Monoclinic Sr2MgZnP2F2 from first principles

Sr2MgZnP2F2 was built from BaMgPF (P4/nmm; itself a constructed crystal) by replacing Ba by Sr, then making a 2 + 2 superlattice of Mg and Zn (100) planes (on the ordered crystal's own axes).

Method
The geometry is from HSE06 (VASP, 520 eV cutoff) under symmetry constraints. Values from r2SCAN (VASP) and the machine-learned potential PET-MAD-S 1.6+D3(BJ) follow a separate relaxation.

Computing times, on virtual CPUs of a shared Intel Xeon server
Method | k-points | One run
HSE06 (VASP) | 3×2×2 | 5 min on 12 CPUs
r2SCAN (VASP) | 6×3×3 | 4.2 min on 6 CPUs
DD-r2SCANH (VASP) | 4×2×2 | 6.3 min on 16 CPUs
HSE06+BSE (VASP) | 7×4×3 | 78 min on 16 CPUs
PET-MAD-S 1.6+D3(BJ) | n/a | under 1 s on 1 CPU
One run is the wall time to compute the 16-atom cell from scratch, at fixed geometry with those k-points, plus any analysis of its bands, orbitals and charges, which differs between methods. One run of DD-r2SCANH (VASP) leaves out the run for its permittivity. Semilocal runs correct the energies, forces and stresses of HSE06 (VASP) for a coarse k-mesh, and a single run's time leaves them out. The time of a method with +BSE in its name includes its semilocal bands and screening, but not the run whose gap it borrows.

The formation energy's elemental references include orthorhombic P. Optical values are for the mean permittivity over polarisations, from direct transitions, broadened by 0.1 eV or more, and lack excitons, local fields and phonons. They have a k-mesh of their own (12×6×6), which can leave them a few per cent off. For HSE06 they come from its own bands, often on a coarser mesh. The onset of absorption is not the band gap. In tests on known crystals, it was typically 23% too low in PBEsol and 8% too low in r2SCAN, but 9% too high with the hybrid HSE06. The HSE06 k-mesh is coarse, which can put its gap about 0.1 eV off.

Properties
Method | Band gap (eV) | Formation energy (eV/atom) | Volume per atom (Å³) | Onset of strong absorption (10 per μm), in eV
HSE06 | 2.31 | −2.103 | 19.12 | 3.60
r2SCAN | 1.94 | −2.211 | 18.97 | 3.17
PET-MAD-S 1.6+D3(BJ) | n/a | −2.259 | 18.57 | n/a

In HSE06 the gap is nearly direct in this ordered cell; the valence edge is mainly P p. Excitons were added by the Bethe-Salpeter equation (HSE06+BSE, in VASP), on r2SCAN bands moved rigidly to the gap of HSE06. A supercell's folded zone can make an indirect gap and its exciton count as direct. In tests, such excitons' binding energies lay 10 to 90% above those of published calculations. The ions are held still. In a polar crystal their screening weakens the real binding, at times severalfold if it is well under 1 eV. In HSE06+BSE, the lowest direct exciton's binding energy is 0.40 eV. The binding energy counts from the smallest direct gap, and that exciton is dark or weak.

Stability
At 0 K, PET-MAD-S 1.6+D3(BJ) finds no imaginary vibration in a supercell of 32 atoms.

Structure
The crystal is monoclinic (P21/m). Its primitive cell in fractional coordinates:
a, b, c = 4.1, 8.206, 9.096 Å; α, β, γ = 90.06°, 90°, 90°
F 0 0.0004 0.4987
F 0 0.4995 0.5013
F 0.5 0.7496 0.5013
F 0.5 0.2505 0.4987
Zn 0 0.9977 0.0012
Zn 0.5 0.7523 0.9988
Mg 0 0.5047 0.9992
Mg 0.5 0.2453 0.0008
P 0 0.7558 0.8373
P 0 0.2458 0.8359
P 0.5 0.9942 0.1627
P 0.5 0.5042 0.1641
Sr 0 0.7498 0.3445
Sr 0 0.2498 0.3465
Sr 0.5 0.0002 0.6555
Sr 0.5 0.5002 0.6535